Relaxed structures from a DFT study of SiClF3 adsorbed on Si-terminated PtSi(011) (axes b < a < c)

They can include metastable forms and reference structures, such as a clean host or a free molecule. Learned potentials proposed many of the starting structures, and made any amorphous part.

A slab (ClF3Pt48Si49), relaxed in rev-vdW-DF2 with the first 48 atoms held:
101
Lattice="13.2958 0 0 -5.9615 11.8844 0 0 0 27.5" pbc="T T F"
Si 6.135 1.099 6
Si 12.101 1.52 6
Si 1.321 4.07 6
Si 7.286 4.491 6
Si -3.494 7.041 6
Si 2.472 7.462 6
Si 4.988 10.012 6
Si -2.342 10.433 6
Pt 3.877 0.831 6.859
Pt 8.06 2.352 6.859
Pt -0.938 3.802 6.859
Pt 3.245 5.323 6.859
Pt 7.544 6.773 6.859
Pt -1.569 8.294 6.859
Pt 2.729 9.744 6.859
Pt 6.912 11.265 6.859
Pt 10.164 0.376 7.21
Pt 1.167 1.826 7.21
Pt 5.35 3.347 7.21
Pt 9.648 4.797 7.21
Pt 0.535 6.318 7.21
Pt 4.834 7.768 7.21
Pt -4.279 9.289 7.21
Pt 0.019 10.739 7.21
Si 7.906 0.108 8.069
Si 10.422 2.658 8.069
Si 3.091 3.079 8.069
Si 5.607 5.629 8.069
Si -1.723 6.051 8.069
Si 0.793 8.601 8.069
Si 6.758 9.022 8.069
Si -4.021 11.572 8.069
Si 4.608 0.151 9.099
Si 7.124 2.701 9.099
Si -0.206 3.122 9.099
Si 2.31 5.672 9.099
Si 8.275 6.093 9.099
Si -2.505 8.643 9.099
Si 3.461 9.065 9.099
Si 5.977 11.615 9.099
Pt 0.567 0.984 9.958
Pt 4.866 2.433 9.958
Pt 9.049 3.955 9.958
Pt 0.051 5.405 9.958
Pt 4.234 6.926 9.958
Pt 8.533 8.376 9.958
Pt -0.58 9.897 9.958
Pt 3.719 11.347 9.958
Pt 6.953 0.473 10.266
Pt 11.175 1.971 10.266
Pt 2.139 3.445 10.265
Pt 6.361 4.942 10.266
Pt -2.676 6.416 10.266
Pt 1.547 7.913 10.266
Pt 5.805 9.387 10.266
Pt -3.268 10.883 10.266
Si 2.846 1.302 11.118
Si 8.943 1.642 11.119
Si -1.969 4.273 11.12
Si 4.129 4.612 11.121
Si 6.512 7.245 11.121
Si -0.685 7.582 11.121
Si 1.698 10.215 11.121
Si 7.796 10.554 11.118
Si -0.436 1.228 12.289
Si 5.535 1.648 12.288
Si 8.044 4.2 12.287
Si 0.719 4.618 12.289
Si 3.232 7.171 12.289
Si 9.201 7.588 12.288
Si -1.58 10.14 12.288
Si 4.388 10.56 12.289
Pt 10.535 0.985 13.049
Pt 1.547 2.431 13.045
Pt 5.719 3.957 13.048
Pt 10.027 5.401 13.049
Pt 0.906 6.928 13.048
Pt 5.213 8.372 13.049
Pt -3.906 9.897 13.046
Pt 0.399 11.343 13.048
Pt 3.581 0.429 13.196
Pt 7.835 1.905 13.198
Pt -1.238 3.401 13.197
Pt 3.021 4.876 13.2
Pt 7.244 6.373 13.199
Pt -1.792 7.846 13.2
Pt 2.431 9.344 13.2
Pt 6.69 10.817 13.197
Si 1.303 0.17 14.153
Si 3.815 2.721 14.165
Si 9.772 3.147 14.157
Si -0.999 5.693 14.168
Si 4.962 6.116 14.164
Si 7.482 8.663 14.165
Si 0.149 9.086 14.164
Si 2.668 11.635 14.164
F 5.865 11.315 16.735
Cl -0.445 2.207 16.959
F 10.059 1.241 17.159
Si 11.533 0.783 17.496
F 11.626 0.509 19.048

A slab (ClF3Pt48Si49), relaxed in rev-vdW-DF2 with the first 48 atoms held:
101
Lattice="13.2958 0 0 -5.9615 11.8844 0 0 0 27.5" pbc="T T F"
Si 6.135 1.099 6
Si 12.101 1.52 6
Si 1.321 4.07 6
Si 7.286 4.491 6
Si -3.494 7.041 6
Si 2.472 7.462 6
Si 4.988 10.012 6
Si -2.342 10.433 6
Pt 3.877 0.831 6.859
Pt 8.06 2.352 6.859
Pt -0.938 3.802 6.859
Pt 3.245 5.323 6.859
Pt 7.544 6.773 6.859
Pt -1.569 8.294 6.859
Pt 2.729 9.744 6.859
Pt 6.912 11.265 6.859
Pt 10.164 0.376 7.21
Pt 1.167 1.826 7.21
Pt 5.35 3.347 7.21
Pt 9.648 4.797 7.21
Pt 0.535 6.318 7.21
Pt 4.834 7.768 7.21
Pt -4.279 9.289 7.21
Pt 0.019 10.739 7.21
Si 7.906 0.108 8.069
Si 10.422 2.658 8.069
Si 3.091 3.079 8.069
Si 5.607 5.629 8.069
Si -1.723 6.051 8.069
Si 0.793 8.601 8.069
Si 6.758 9.022 8.069
Si -4.021 11.572 8.069
Si 4.608 0.151 9.099
Si 7.124 2.701 9.099
Si -0.206 3.122 9.099
Si 2.31 5.672 9.099
Si 8.275 6.093 9.099
Si -2.505 8.643 9.099
Si 3.461 9.065 9.099
Si 5.977 11.615 9.099
Pt 0.567 0.984 9.958
Pt 4.866 2.433 9.958
Pt 9.049 3.955 9.958
Pt 0.051 5.405 9.958
Pt 4.234 6.926 9.958
Pt 8.533 8.376 9.958
Pt -0.58 9.897 9.958
Pt 3.719 11.347 9.958
Pt 6.953 0.473 10.266
Pt 11.175 1.97 10.266
Pt 2.139 3.445 10.267
Pt 6.361 4.941 10.266
Pt -2.676 6.416 10.266
Pt 1.547 7.913 10.266
Pt 5.806 9.387 10.266
Pt -3.268 10.884 10.266
Si 2.846 1.302 11.119
Si 8.944 1.641 11.121
Si -1.97 4.273 11.119
Si 4.129 4.612 11.12
Si 6.511 7.244 11.121
Si -0.686 7.584 11.119
Si 1.698 10.215 11.121
Si 7.796 10.555 11.121
Si -0.436 1.228 12.289
Si 5.536 1.645 12.287
Si 8.045 4.199 12.288
Si 0.72 4.617 12.289
Si 3.232 7.17 12.289
Si 9.199 7.59 12.288
Si -1.582 10.142 12.288
Si 4.387 10.56 12.289
Pt 10.534 0.986 13.049
Pt 1.545 2.43 13.049
Pt 5.72 3.956 13.049
Pt 10.024 5.402 13.047
Pt 0.905 6.929 13.045
Pt 5.212 8.372 13.048
Pt -3.909 9.899 13.048
Pt 0.399 11.343 13.048
Pt 3.578 0.429 13.198
Pt 7.836 1.905 13.199
Pt -1.239 3.402 13.197
Pt 3.022 4.875 13.198
Pt 7.243 6.372 13.2
Pt -1.795 7.849 13.197
Pt 2.43 9.343 13.2
Pt 6.688 10.818 13.2
Si 1.296 0.172 14.161
Si 3.82 2.717 14.159
Si 9.777 3.144 14.166
Si -1.005 5.696 14.154
Si 4.963 6.116 14.168
Si 7.481 8.663 14.164
Si 0.148 9.086 14.165
Si 2.668 11.634 14.164
F -0.463 2.803 16.739
Cl 1.573 4.951 16.975
F 1.943 2.019 17.166
Si 0.878 3.136 17.505
F 0.588 3.091 19.055

A slab (ClF3Pt48Si49), relaxed in rev-vdW-DF2 with the first 48 atoms held:
101
Lattice="13.2958 0 0 -5.9615 11.8844 0 0 0 27.5" pbc="T T F"
Si 6.135 1.099 6
Si 12.101 1.52 6
Si 1.321 4.07 6
Si 7.286 4.491 6
Si -3.494 7.041 6
Si 2.472 7.462 6
Si 4.988 10.012 6
Si -2.342 10.433 6
Pt 3.877 0.831 6.859
Pt 8.06 2.352 6.859
Pt -0.938 3.802 6.859
Pt 3.245 5.323 6.859
Pt 7.544 6.773 6.859
Pt -1.569 8.294 6.859
Pt 2.729 9.744 6.859
Pt 6.912 11.265 6.859
Pt 10.164 0.376 7.21
Pt 1.167 1.826 7.21
Pt 5.35 3.347 7.21
Pt 9.648 4.797 7.21
Pt 0.535 6.318 7.21
Pt 4.834 7.768 7.21
Pt -4.279 9.289 7.21
Pt 0.019 10.739 7.21
Si 7.906 0.108 8.069
Si 10.422 2.658 8.069
Si 3.091 3.079 8.069
Si 5.607 5.629 8.069
Si -1.723 6.051 8.069
Si 0.793 8.601 8.069
Si 6.758 9.022 8.069
Si -4.021 11.572 8.069
Si 4.608 0.151 9.099
Si 7.124 2.701 9.099
Si -0.206 3.122 9.099
Si 2.31 5.672 9.099
Si 8.275 6.093 9.099
Si -2.505 8.643 9.099
Si 3.461 9.065 9.099
Si 5.977 11.615 9.099
Pt 0.567 0.984 9.958
Pt 4.866 2.433 9.958
Pt 9.049 3.955 9.958
Pt 0.051 5.405 9.958
Pt 4.234 6.926 9.958
Pt 8.533 8.376 9.958
Pt -0.58 9.897 9.958
Pt 3.719 11.347 9.958
Pt 6.954 0.474 10.265
Pt 11.176 1.97 10.265
Pt 2.138 3.445 10.266
Pt 6.361 4.942 10.265
Pt -2.676 6.416 10.266
Pt 1.547 7.913 10.266
Pt 5.806 9.387 10.266
Pt -3.268 10.884 10.267
Si 2.845 1.302 11.119
Si 8.944 1.641 11.118
Si -1.97 4.273 11.12
Si 4.129 4.612 11.12
Si 6.512 7.244 11.121
Si -0.685 7.583 11.121
Si 1.698 10.215 11.121
Si 7.796 10.554 11.121
Si -0.436 1.227 12.288
Si 5.533 1.645 12.289
Si 8.044 4.198 12.288
Si 0.718 4.619 12.288
Si 3.231 7.171 12.289
Si 9.201 7.588 12.288
Si -1.583 10.14 12.289
Si 4.388 10.559 12.288
Pt 10.535 0.985 13.047
Pt 1.544 2.431 13.047
Pt 5.718 3.956 13.043
Pt 10.026 5.401 13.048
Pt 0.905 6.929 13.049
Pt 5.213 8.372 13.049
Pt -3.909 9.897 13.05
Pt 0.398 11.342 13.044
Pt 3.575 0.428 13.198
Pt 7.835 1.902 13.197
Pt -1.237 3.401 13.199
Pt 3.02 4.878 13.199
Pt 7.243 6.371 13.199
Pt -1.793 7.847 13.2
Pt 2.43 9.344 13.201
Pt 6.689 10.818 13.2
Si 1.295 0.173 14.166
Si 3.81 2.723 14.158
Si 9.777 3.143 14.159
Si -1 5.692 14.164
Si 4.963 6.113 14.166
Si 7.482 8.662 14.163
Si 0.148 9.088 14.168
Si 2.671 11.634 14.161
F 6.628 3.481 16.706
Cl 5.799 0.65 17.004
F 8.498 1.828 17.304
Si 6.979 2.189 17.543
F 6.784 2.522 19.073

A slab (ClF3Pt48Si49), relaxed in rev-vdW-DF2 with the first 48 atoms held:
101
Lattice="13.2958 0 0 -5.9615 11.8844 0 0 0 27.5" pbc="T T F"
Si 6.135 1.099 6
Si 12.101 1.52 6
Si 1.321 4.07 6
Si 7.286 4.491 6
Si -3.494 7.041 6
Si 2.472 7.462 6
Si 4.988 10.012 6
Si -2.342 10.433 6
Pt 3.877 0.831 6.859
Pt 8.06 2.352 6.859
Pt -0.938 3.802 6.859
Pt 3.245 5.323 6.859
Pt 7.544 6.773 6.859
Pt -1.569 8.294 6.859
Pt 2.729 9.744 6.859
Pt 6.912 11.265 6.859
Pt 10.164 0.376 7.21
Pt 1.167 1.826 7.21
Pt 5.35 3.347 7.21
Pt 9.648 4.797 7.21
Pt 0.535 6.318 7.21
Pt 4.834 7.768 7.21
Pt -4.279 9.289 7.21
Pt 0.019 10.739 7.21
Si 7.906 0.108 8.069
Si 10.422 2.658 8.069
Si 3.091 3.079 8.069
Si 5.607 5.629 8.069
Si -1.723 6.051 8.069
Si 0.793 8.601 8.069
Si 6.758 9.022 8.069
Si -4.021 11.572 8.069
Si 4.608 0.151 9.099
Si 7.124 2.701 9.099
Si -0.206 3.122 9.099
Si 2.31 5.672 9.099
Si 8.275 6.093 9.099
Si -2.505 8.643 9.099
Si 3.461 9.065 9.099
Si 5.977 11.615 9.099
Pt 0.567 0.984 9.958
Pt 4.866 2.433 9.958
Pt 9.049 3.955 9.958
Pt 0.051 5.405 9.958
Pt 4.234 6.926 9.958
Pt 8.533 8.376 9.958
Pt -0.58 9.897 9.958
Pt 3.719 11.347 9.958
Pt 6.953 0.474 10.266
Pt 11.175 1.97 10.265
Pt 2.139 3.444 10.266
Pt 6.361 4.941 10.266
Pt -2.676 6.416 10.267
Pt 1.546 7.913 10.266
Pt 5.806 9.387 10.266
Pt -3.268 10.884 10.266
Si 2.845 1.302 11.121
Si 8.943 1.641 11.121
Si -1.969 4.273 11.118
Si 4.13 4.612 11.12
Si 6.512 7.244 11.118
Si -0.686 7.584 11.12
Si 1.697 10.216 11.121
Si 7.796 10.554 11.12
Si -0.435 1.228 12.287
Si 5.534 1.647 12.289
Si 8.045 4.2 12.29
Si 0.721 4.617 12.286
Si 3.23 7.171 12.287
Si 9.201 7.589 12.29
Si -1.583 10.141 12.289
Si 4.385 10.561 12.288
Pt 10.535 0.986 13.047
Pt 1.547 2.429 13.048
Pt 5.719 3.957 13.05
Pt 10.026 5.402 13.049
Pt 0.906 6.928 13.047
Pt 5.211 8.374 13.047
Pt -3.91 9.9 13.047
Pt 0.398 11.344 13.048
Pt 3.577 0.43 13.2
Pt 7.835 1.905 13.2
Pt -1.236 3.401 13.197
Pt 3.021 4.875 13.198
Pt 7.242 6.373 13.197
Pt -1.793 7.847 13.199
Pt 2.429 9.344 13.2
Pt 6.687 10.82 13.197
Si 1.295 0.173 14.165
Si 3.816 2.721 14.165
Si 9.78 3.141 14.161
Si -0.995 5.69 14.156
Si 4.957 6.118 14.163
Si 7.479 8.667 14.157
Si 0.148 9.087 14.166
Si 2.667 11.635 14.165
F -3.624 7.387 16.679
Cl 7.712 5.177 16.966
F 10.662 5.081 17.207
Si 9.448 6.052 17.492
F 9.442 6.402 19.03

A slab (ClF3Pt48Si49), relaxed in rev-vdW-DF2 with the first 48 atoms held:
101
Lattice="13.2958 0 0 -5.9615 11.8844 0 0 0 27.5" pbc="T T F"
Si 6.135 1.099 6
Si 12.101 1.52 6
Si 1.321 4.07 6
Si 7.286 4.491 6
Si -3.494 7.041 6
Si 2.472 7.462 6
Si 4.988 10.012 6
Si -2.342 10.433 6
Pt 3.877 0.831 6.859
Pt 8.06 2.352 6.859
Pt -0.938 3.802 6.859
Pt 3.245 5.323 6.859
Pt 7.544 6.773 6.859
Pt -1.569 8.294 6.859
Pt 2.729 9.744 6.859
Pt 6.912 11.265 6.859
Pt 10.164 0.376 7.21
Pt 1.167 1.826 7.21
Pt 5.35 3.347 7.21
Pt 9.648 4.797 7.21
Pt 0.535 6.318 7.21
Pt 4.834 7.768 7.21
Pt -4.279 9.289 7.21
Pt 0.019 10.739 7.21
Si 7.906 0.108 8.069
Si 10.422 2.658 8.069
Si 3.091 3.079 8.069
Si 5.607 5.629 8.069
Si -1.723 6.051 8.069
Si 0.793 8.601 8.069
Si 6.758 9.022 8.069
Si -4.021 11.572 8.069
Si 4.608 0.151 9.099
Si 7.124 2.701 9.099
Si -0.206 3.122 9.099
Si 2.31 5.672 9.099
Si 8.275 6.093 9.099
Si -2.505 8.643 9.099
Si 3.461 9.065 9.099
Si 5.977 11.615 9.099
Pt 0.567 0.984 9.958
Pt 4.866 2.433 9.958
Pt 9.049 3.955 9.958
Pt 0.051 5.405 9.958
Pt 4.234 6.926 9.958
Pt 8.533 8.376 9.958
Pt -0.58 9.897 9.958
Pt 3.719 11.347 9.958
Pt 6.953 0.473 10.266
Pt 11.175 1.971 10.267
Pt 2.138 3.445 10.266
Pt 6.361 4.942 10.266
Pt -2.676 6.416 10.266
Pt 1.547 7.913 10.266
Pt 5.806 9.387 10.266
Pt -3.268 10.884 10.266
Si 2.845 1.302 11.12
Si 8.943 1.642 11.118
Si -1.969 4.273 11.12
Si 4.129 4.612 11.12
Si 6.511 7.245 11.121
Si -0.685 7.583 11.121
Si 1.698 10.215 11.121
Si 7.796 10.555 11.119
Si -0.436 1.229 12.289
Si 5.534 1.648 12.287
Si 8.044 4.2 12.287
Si 0.719 4.617 12.289
Si 3.231 7.171 12.289
Si 9.201 7.589 12.288
Si -1.582 10.14 12.288
Si 4.387 10.56 12.289
Pt 10.535 0.985 13.05
Pt 1.547 2.43 13.047
Pt 5.719 3.957 13.048
Pt 10.027 5.402 13.048
Pt 0.906 6.927 13.048
Pt 5.213 8.372 13.049
Pt -3.907 9.898 13.047
Pt 0.398 11.344 13.047
Pt 3.58 0.429 13.197
Pt 7.835 1.905 13.197
Pt -1.238 3.402 13.199
Pt 3.021 4.876 13.199
Pt 7.244 6.373 13.199
Pt -1.793 7.846 13.199
Pt 2.43 9.343 13.2
Pt 6.69 10.817 13.197
Si 1.301 0.172 14.158
Si 3.815 2.721 14.164
Si 9.772 3.147 14.158
Si -0.999 5.692 14.165
Si 4.962 6.116 14.164
Si 7.482 8.663 14.165
Si 0.148 9.086 14.164
Si 2.665 11.635 14.161
F -0.812 1.668 16.636
F 5.638 11.136 16.669
F 10.021 1.208 17.186
Si 11.496 0.669 17.358
Cl 11.96 0.527 19.311
